Relaxed structures from a DFT study of Sb on Ge's site at the 30° Shockley partial in Ge (Fd-3m)

They can include metastable forms and reference structures, such as a clean host or a free molecule. Learned potentials proposed many of the starting structures, and made any amorphous part.

The defect in the dipole's cell (Ge575Sb, net moment 1 μB), relaxed in r2SCAN:
576
Lattice="21.4749 -19.7064 0.976 20.3655 19.7064 -0.8394 0 0 16.0607" pbc="T T T"
Ge 12.519 9.413 -0.332
Ge 28.771 10.256 -0.282
Ge 17.225 6.144 -0.159
Ge 26.491 6.967 -0.195
Ge 26.471 9.416 -0.2
Ge 14.858 10.229 -0.207
Ge 14.893 12.699 -0.181
Ge 21.939 2.863 -0.057
Ge 17.278 3.686 -0.093
Ge 24.241 3.689 -0.087
Ge 24.187 6.143 -0.139
Ge 19.546 6.959 -0.132
Ge 19.528 9.417 -0.144
Ge 21.847 10.236 -0.142
Ge 21.856 12.694 -0.109
Ge 17.23 13.518 -0.115
Ge 24.17 13.515 -0.14
Ge 24.208 15.972 -0.071
Ge 17.296 15.979 -0.03
Ge 19.633 16.811 -0.01
Ge 19.742 -0.416 0.082
Ge 15.198 0.404 0.073
Ge 22.039 0.407 0.056
Ge 12.933 -0.43 0.156
Ge 12.969 -2.9 0.287
Ge 26.869 -2.855 0.251
Ge 29.29 -6.979 0.422
Sb 31.693 -3.587 0.405
Ge 10.747 -6.301 0.459
Ge 31.661 -6.255 0.546
Ge 10.74 -3.895 0.46
Ge 8.41 -7.02 0.585
Ge 6.144 -2.895 0.705
Ge 34.225 -2.785 0.93
Ge 6.202 -0.41 0.879
Ge 3.947 0.428 0.979
Ge 41.298 -0.423 1.115
Ge 39.015 0.422 1.177
Ge 4.23 2.885 1.2
Ge 6.599 3.684 1.28
Ge 34.296 -0.336 1.359
Ge 6.644 6.15 1.368
Ge 34.566 3.774 1.496
Ge 34.584 6.213 1.538
Ge 8.995 6.932 1.583
Ge 32.261 3.004 1.712
Ge 29.956 7.014 1.668
Ge 29.943 9.453 1.693
Ge 11.352 10.24 1.657
Ge 9.599 -0.653 1.795
Ge 11.434 2.808 1.755
Ge 13.754 3.667 1.836
Ge 27.706 3.708 1.849
Ge 13.713 6.131 1.752
Ge 27.664 6.161 1.799
Ge 16.041 6.956 1.833
Ge 16.034 9.42 1.815
Ge 25.313 10.23 1.819
Ge 25.314 12.679 1.847
Ge 18.457 2.863 1.938
Ge 25.415 2.871 1.919
Ge 20.768 3.682 1.94
Ge 20.712 6.138 1.884
Ge 23.024 6.958 1.87
Ge 23.003 9.412 1.861
Ge 18.361 10.237 1.862
Ge 18.381 12.698 1.896
Ge 20.706 13.519 1.91
Ge 30.084 -0.36 2.004
Ge 25.545 0.415 2.009
Ge 20.761 15.978 1.989
Ge 23.081 16.809 1.963
Ge 16.284 -0.42 2.134
Ge 23.246 -0.415 2.052
Ge 11.748 0.382 2.137
Ge 18.583 0.409 2.089
Ge 18.765 -16.811 2.193
Ge 21.087 -15.984 2.171
Ge 21.136 -13.526 2.245
Ge 21.061 -3.689 2.202
Ge 16.418 -2.875 2.223
Ge 23.371 -2.869 2.204
Ge 16.526 -12.683 2.305
Ge 23.462 -12.709 2.261
Ge 16.524 -10.234 2.33
Ge 23.476 -10.248 2.291
Ge 18.835 -9.418 2.289
Ge 25.805 -9.437 2.341
Ge 18.81 -6.964 2.276
Ge 25.789 -6.972 2.317
Ge 14.171 -6.164 2.345
Ge 21.122 -6.145 2.263
Ge 14.126 -3.71 2.292
Ge 28.052 -3.689 2.305
Ge 28.119 -6.154 2.409
Ge 9.582 -3.009 2.434
Ge 32.246 0.647 2.36
Ge 30.491 -10.29 2.514
Ge 11.895 -9.457 2.455
Ge 11.881 -7.019 2.479
Ge 30.343 -2.773 2.495
Ge 32.864 -6.985 2.615
Ge 7.255 -6.216 2.612
Ge 7.278 -3.778 2.657
Ge 35.21 -6.177 2.796
Ge 7.576 0.374 2.803
Ge 35.295 -3.714 2.936
Ge 37.647 -2.891 2.976
Ge 2.833 -0.425 2.98
Ge 0.549 0.419 3.043
Ge 37.905 -0.43 3.183
Ge 35.656 0.423 3.291
Ge 7.799 2.822 3.268
Ge 35.704 2.904 3.454
Ge 10.175 6.074 3.627
Ge 33.429 7.016 3.566
Ge 10.17 3.579 3.69
Ge 31.099 3.889 3.686
Ge 31.092 6.296 3.687
Ge 12.512 6.926 3.735
Ge 12.523 9.407 3.694
Ge 28.788 10.239 3.732
Ge 26.503 6.972 3.816
Ge 26.477 9.422 3.814
Ge 14.857 10.233 3.814
Ge 14.883 12.705 3.848
Ge 14.949 2.852 3.888
Ge 28.865 2.906 3.856
Ge 17.27 3.679 3.925
Ge 24.25 3.687 3.926
Ge 17.218 6.138 3.858
Ge 24.198 6.142 3.874
Ge 19.54 6.957 3.884
Ge 19.527 9.416 3.871
Ge 21.846 10.237 3.872
Ge 21.863 12.695 3.904
Ge 17.222 13.517 3.91
Ge 24.18 13.517 3.872
Ge 24.229 15.975 3.94
Ge 28.897 0.438 3.991
Ge 21.948 2.864 3.956
Ge 17.292 15.978 4.008
Ge 19.623 16.811 4.017
Ge 19.791 -0.413 4.084
Ge 26.636 -0.41 4.067
Ge 15.072 0.401 4.122
Ge 22.088 0.41 4.058
Ge 22.219 -16.816 4.171
Ge 17.641 -15.972 4.227
Ge 24.558 -15.988 4.193
Ge 17.59 -3.695 4.229
Ge 24.547 -3.695 4.236
Ge 19.891 -2.868 4.198
Ge 12.765 -0.457 4.235
Ge 17.672 -13.516 4.293
Ge 24.617 -13.527 4.272
Ge 19.987 -12.698 4.264
Ge 26.957 -12.718 4.34
Ge 19.992 -10.241 4.293
Ge 15.366 -9.419 4.348
Ge 22.311 -9.426 4.296
Ge 15.344 -6.97 4.34
Ge 22.288 -6.968 4.28
Ge 24.609 -6.154 4.31
Ge 17.648 -6.148 4.285
Ge 12.969 -2.903 4.309
Ge 26.86 -2.86 4.279
Ge 13.067 -10.26 4.43
Ge 26.982 -10.249 4.363
Ge 29.331 -6.956 4.442
Ge 29.322 -9.44 4.491
Ge 10.699 -6.171 4.484
Ge 10.682 -3.709 4.492
Ge 31.709 -3.61 4.493
Ge 8.406 -7.02 4.601
Ge 31.669 -6.103 4.554
Ge 6.187 -2.924 4.711
Ge 6.4 -0.458 4.825
Ge 34.093 -2.848 4.906
Ge 4.099 0.408 4.943
Ge 32.313 0.64 4.925
Ge 41.234 -0.423 5.178
Ge 4.254 2.877 5.204
Ge 34.456 -0.411 5.261
Ge 38.95 0.42 5.254
Ge 6.614 3.677 5.275
Ge 6.656 6.147 5.372
Ge 34.585 3.785 5.48
Ge 34.591 6.221 5.549
Ge 32.291 2.995 5.594
Ge 9.001 6.935 5.592
Ge 29.951 7.021 5.734
Ge 29.942 9.457 5.736
Ge 11.347 10.265 5.664
Ge 11.404 2.79 5.785
Ge 13.703 6.117 5.774
Ge 27.658 6.166 5.822
Ge 16.032 9.413 5.831
Ge 25.312 10.229 5.833
Ge 30.261 -0.363 5.91
Ge 18.462 2.864 5.95
Ge 25.41 2.872 5.943
Ge 13.737 3.647 5.858
Ge 27.699 3.715 5.861
Ge 20.715 6.139 5.895
Ge 16.034 6.947 5.851
Ge 23.026 6.957 5.88
Ge 23.002 9.411 5.874
Ge 18.362 10.231 5.877
Ge 18.386 12.692 5.91
Ge 25.309 12.676 5.867
Ge 20.711 13.517 5.922
Ge 20.771 3.684 5.952
Ge 20.773 15.976 6
Ge 23.095 16.81 5.971
Ge 16.322 -0.422 6.098
Ge 23.22 -0.416 6.1
Ge 18.61 0.41 6.069
Ge 25.509 0.416 6.072
Ge 18.756 -16.813 6.219
Ge 21.08 -15.982 6.195
Ge 21.057 -3.69 6.22
Ge 16.422 -2.877 6.228
Ge 23.366 -2.87 6.223
Ge 21.132 -13.523 6.265
Ge 16.531 -12.679 6.315
Ge 23.459 -12.702 6.28
Ge 16.525 -10.231 6.345
Ge 23.478 -10.241 6.307
Ge 18.836 -9.416 6.306
Ge 18.808 -6.963 6.296
Ge 25.802 -6.961 6.332
Ge 21.12 -6.146 6.281
Ge 14.132 -3.714 6.312
Ge 28.099 -3.662 6.315
Ge 11.574 0.356 6.261
Ge 11.895 -9.461 6.442
Ge 25.809 -9.427 6.358
Ge 11.885 -7.025 6.442
Ge 14.177 -6.166 6.353
Ge 28.134 -6.133 6.413
Ge 30.431 -2.797 6.396
Ge 30.494 -10.285 6.527
Ge 32.843 -6.955 6.604
Ge 7.248 -6.222 6.633
Ge 9.549 -2.998 6.583
Ge 7.256 -3.786 6.706
Ge 35.186 -6.159 6.82
Ge 35.237 -3.689 6.93
Ge 2.902 -0.422 6.938
Ge 7.391 0.413 6.927
Ge 37.596 -2.883 6.991
Ge 0.617 0.42 7.014
Ge 37.748 -0.413 7.245
Ge 9.528 -0.647 7.259
Ge 7.763 2.846 7.302
Ge 35.447 0.455 7.363
Ge 35.656 2.921 7.474
Ge 10.167 6.081 7.645
Ge 33.431 7.018 7.579
Ge 10.153 3.587 7.711
Ge 31.154 3.707 7.683
Ge 31.138 6.169 7.692
Ge 12.505 6.934 7.748
Ge 12.517 9.418 7.699
Ge 28.77 10.257 7.748
Ge 26.489 6.972 7.833
Ge 26.47 9.419 7.829
Ge 14.855 10.234 7.824
Ge 29.066 0.455 7.932
Ge 14.966 2.849 7.899
Ge 28.865 2.902 7.86
Ge 17.279 3.685 7.938
Ge 24.239 3.69 7.941
Ge 17.226 6.143 7.872
Ge 24.186 6.144 7.89
Ge 19.547 6.959 7.898
Ge 19.529 9.416 7.887
Ge 21.848 10.235 7.888
Ge 14.885 12.705 7.851
Ge 21.857 12.693 7.922
Ge 17.224 13.519 7.916
Ge 24.171 13.515 7.891
Ge 26.761 -0.407 8.047
Ge 21.938 2.863 7.972
Ge 17.288 15.98 8.001
Ge 24.213 15.971 7.96
Ge 19.627 16.811 8.02
Ge 19.74 -0.415 8.111
Ge 15.199 0.402 8.104
Ge 22.037 0.408 8.084
Ge 22.235 -16.815 8.179
Ge 17.615 -15.979 8.246
Ge 24.573 -15.989 8.197
Ge 17.579 -3.693 8.245
Ge 24.559 -3.687 8.245
Ge 19.878 -2.869 8.213
Ge 12.934 -0.431 8.186
Ge 17.66 -13.52 8.31
Ge 24.624 -13.528 8.28
Ge 19.979 -12.701 8.281
Ge 26.965 -12.724 8.349
Ge 19.992 -10.243 8.309
Ge 22.311 -9.424 8.312
Ge 22.294 -6.965 8.294
Ge 17.637 -6.148 8.302
Ge 24.616 -6.147 8.321
Ge 12.969 -2.9 8.317
Ge 26.88 -2.86 8.28
Ge 26.985 -10.252 8.375
Ge 13.049 -10.242 8.446
Ge 15.359 -9.426 8.364
Ge 15.332 -6.976 8.358
Ge 29.322 -9.435 8.502
Ge 29.328 -6.95 8.452
Ge 10.747 -6.3 8.49
Ge 10.741 -3.895 8.49
Ge 31.671 -3.592 8.485
Ge 8.411 -7.02 8.614
Ge 31.663 -6.089 8.564
Ge 6.147 -2.894 8.736
Ge 34.041 -2.832 8.93
Ge 6.204 -0.41 8.91
Ge 3.949 0.429 9.009
Ge 41.296 -0.423 9.146
Ge 39.012 0.42 9.208
Ge 4.232 2.887 9.231
Ge 6.601 3.686 9.31
Ge 34.267 -0.382 9.382
Ge 6.646 6.153 9.397
Ge 34.562 3.775 9.524
Ge 34.583 6.213 9.568
Ge 8.996 6.937 9.611
Ge 32.257 3.008 9.74
Ge 29.955 7.017 9.697
Ge 29.943 9.455 9.723
Ge 11.347 10.265 9.676
Ge 9.6 -0.653 9.826
Ge 11.435 2.808 9.785
Ge 13.714 6.13 9.779
Ge 27.662 6.168 9.825
Ge 16.033 9.421 9.844
Ge 25.314 10.231 9.849
Ge 25.412 2.873 9.947
Ge 13.755 3.666 9.865
Ge 27.701 3.718 9.871
Ge 20.713 6.138 9.914
Ge 16.041 6.957 9.863
Ge 23.025 6.958 9.901
Ge 23.004 9.411 9.891
Ge 18.361 10.237 9.891
Ge 18.379 12.698 9.925
Ge 25.315 12.679 9.877
Ge 20.705 13.519 9.939
Ge 30.088 -0.381 10.027
Ge 25.541 0.417 10.031
Ge 18.458 2.862 9.969
Ge 20.768 3.682 9.97
Ge 20.763 15.977 10.015
Ge 23.083 16.809 9.992
Ge 23.243 -0.414 10.079
Ge 18.583 0.409 10.119
Ge 18.764 -16.813 10.223
Ge 21.087 -15.984 10.201
Ge 21.055 -3.69 10.227
Ge 23.362 -2.868 10.224
Ge 16.285 -0.42 10.164
Ge 11.749 0.382 10.167
Ge 21.136 -13.526 10.276
Ge 16.524 -12.683 10.335
Ge 23.462 -12.708 10.291
Ge 23.477 -10.247 10.321
Ge 18.834 -9.418 10.319
Ge 18.809 -6.964 10.306
Ge 25.793 -6.97 10.346
Ge 21.121 -6.146 10.292
Ge 14.126 -3.71 10.322
Ge 28.075 -3.679 10.33
Ge 16.418 -2.875 10.253
Ge 16.523 -10.234 10.36
Ge 25.806 -9.434 10.369
Ge 14.172 -6.163 10.376
Ge 28.121 -6.145 10.426
Ge 30.391 -2.81 10.403
Ge 32.24 0.651 10.373
Ge 30.493 -10.283 10.539
Ge 11.895 -9.455 10.485
Ge 11.881 -7.018 10.51
Ge 9.583 -3.009 10.465
Ge 32.846 -6.953 10.606
Ge 7.256 -6.216 10.643
Ge 7.28 -3.778 10.688
Ge 35.193 -6.163 10.823
Ge 7.578 0.375 10.833
Ge 35.242 -3.695 10.919
Ge 37.612 -2.892 10.993
Ge 2.833 -0.425 11.01
Ge 0.55 0.418 11.072
Ge 37.895 -0.434 11.209
Ge 35.638 0.406 11.306
Ge 7.8 2.823 11.299
Ge 35.697 2.891 11.478
Ge 33.428 7.019 11.594
Ge 10.171 3.58 11.719
Ge 31.096 3.894 11.713
Ge 10.175 6.076 11.655
Ge 31.091 6.3 11.716
Ge 12.521 9.41 11.707
Ge 12.512 6.928 11.759
Ge 26.503 6.973 11.847
Ge 26.478 9.423 11.845
Ge 14.855 10.237 11.84
Ge 28.788 10.239 11.763
Ge 14.95 2.852 11.917
Ge 28.859 2.918 11.873
Ge 17.218 6.138 11.888
Ge 24.198 6.143 11.904
Ge 19.54 6.957 11.914
Ge 19.527 9.416 11.9
Ge 21.846 10.236 11.903
Ge 14.879 12.711 11.867
Ge 21.863 12.695 11.933
Ge 17.219 13.519 11.937
Ge 24.181 13.516 11.903
Ge 28.88 0.455 11.985
Ge 21.948 2.864 11.986
Ge 17.271 3.678 11.955
Ge 24.249 3.688 11.955
Ge 17.286 15.98 12.017
Ge 24.229 15.975 11.969
Ge 19.619 16.81 12.038
Ge 19.79 -0.413 12.114
Ge 26.626 -0.405 12.092
Ge 22.087 0.41 12.087
Ge 22.219 -16.816 12.2
Ge 24.558 -15.988 12.223
Ge 19.891 -2.868 12.228
Ge 15.073 0.4 12.153
Ge 17.634 -15.976 12.255
Ge 17.669 -13.52 12.322
Ge 24.616 -13.527 12.302
Ge 19.984 -12.701 12.293
Ge 19.989 -10.243 12.323
Ge 22.309 -9.427 12.325
Ge 22.286 -6.969 12.309
Ge 24.607 -6.154 12.335
Ge 17.649 -6.148 12.315
Ge 17.59 -3.695 12.259
Ge 24.531 -3.696 12.254
Ge 12.97 -2.903 12.34
Ge 26.836 -2.857 12.277
Ge 12.765 -0.456 12.265
Ge 26.956 -12.718 12.37
Ge 26.981 -10.249 12.391
Ge 15.366 -9.419 12.378
Ge 15.344 -6.97 12.371
Ge 13.067 -10.259 12.46
Ge 29.321 -9.44 12.517
Ge 29.329 -6.957 12.457
Ge 10.7 -6.171 12.515
Ge 10.683 -3.709 12.523
Ge 31.696 -3.605 12.453
Ge 8.407 -7.02 12.632
Ge 31.665 -6.099 12.569
Ge 6.188 -2.924 12.741
Ge 34.076 -2.845 12.928
Ge 6.4 -0.458 12.855
Ge 32.311 0.651 12.936
Ge 4.099 0.408 12.973
Ge 41.232 -0.424 13.205
Ge 4.253 2.876 13.234
Ge 34.445 -0.412 13.289
Ge 38.947 0.419 13.277
Ge 6.614 3.676 13.305
Ge 6.654 6.145 13.401
Ge 34.584 3.786 13.504
Ge 32.289 2.999 13.621
Ge 34.59 6.221 13.576
Ge 9 6.932 13.621
Ge 11.351 10.248 13.686
Ge 11.403 2.791 13.816
Ge 13.702 6.12 13.801
Ge 29.952 7.02 13.765
Ge 29.943 9.457 13.767
Ge 30.234 -0.305 13.907
Ge 13.736 3.649 13.887
Ge 27.699 3.714 13.888
Ge 20.715 6.139 13.926
Ge 27.659 6.166 13.852
Ge 16.033 6.948 13.879
Ge 23.027 6.957 13.911
Ge 16.031 9.414 13.857
Ge 23.002 9.41 13.904
Ge 18.36 10.231 13.906
Ge 25.312 10.227 13.864
Ge 18.385 12.693 13.936
Ge 25.309 12.675 13.898
Ge 18.462 2.864 13.98
Ge 25.409 2.874 13.973
Ge 20.772 3.683 13.983
Ge 20.711 13.518 13.95
Ge 20.769 15.977 14.024
Ge 23.092 16.81 13.999
Ge 16.323 -0.421 14.129
Ge 23.217 -0.416 14.13
Ge 18.611 0.41 14.1
Ge 25.505 0.419 14.099
Ge 18.754 -16.813 14.246
Ge 21.079 -15.983 14.223
Ge 21.057 -3.69 14.249
Ge 23.364 -2.87 14.249
Ge 30.31 -2.743 14.248
Ge 21.13 -13.525 14.294
Ge 16.531 -12.679 14.344
Ge 23.456 -12.704 14.31
Ge 23.475 -10.244 14.336
Ge 18.836 -9.416 14.336
Ge 18.808 -6.963 14.326
Ge 21.12 -6.146 14.311
Ge 14.133 -3.713 14.343
Ge 28.028 -3.677 14.322
Ge 16.424 -2.876 14.259
Ge 11.574 0.357 14.29
Ge 16.525 -10.231 14.375
Ge 25.805 -9.433 14.386
Ge 25.793 -6.967 14.36
Ge 14.178 -6.166 14.384
Ge 28.127 -6.146 14.429
Ge 11.896 -9.461 14.472
Ge 11.886 -7.025 14.473
Ge 30.492 -10.288 14.552
Ge 32.856 -6.975 14.602
Ge 9.549 -2.998 14.614
Ge 7.248 -6.222 14.664
Ge 7.255 -3.786 14.736
Ge 35.194 -6.162 14.851
Ge 35.268 -3.689 14.929
Ge 37.618 -2.88 15.012
Ge 2.901 -0.423 14.967
Ge 0.615 0.418 15.041
Ge 7.39 0.412 14.958
Ge 9.528 -0.647 15.29
Ge 37.752 -0.41 15.272
Ge 7.762 2.845 15.332
Ge 35.453 0.467 15.38
Ge 35.658 2.93 15.5
Ge 33.432 7.016 15.609
Ge 10.151 3.587 15.742
Ge 31.157 3.704 15.715
Ge 10.166 6.08 15.675
Ge 31.139 6.167 15.724
Ge 12.505 6.931 15.778
Ge 14.964 2.852 15.929
Ge 28.866 2.905 15.891
Ge 29.058 0.458 15.961
Ge 26.753 -0.403 16.076
Ge 22.233 -16.818 16.208
Ge 24.57 -15.993 16.227
Ge 19.883 -2.87 16.246
Ge 17.618 -15.977 16.275
Ge 17.661 -13.519 16.34
Ge 24.62 -13.533 16.31
Ge 19.979 -12.701 16.311
Ge 19.991 -10.243 16.339
Ge 22.311 -9.425 16.342
Ge 22.293 -6.966 16.325
Ge 17.637 -6.148 16.333
Ge 17.582 -3.692 16.277
Ge 24.551 -3.689 16.276
Ge 26.96 -12.733 16.379
Ge 26.974 -10.264 16.404
Ge 15.36 -9.426 16.395
Ge 15.332 -6.976 16.389
Ge 24.615 -6.149 16.352
Ge 13.05 -10.243 16.477
Ge 29.313 -9.46 16.533
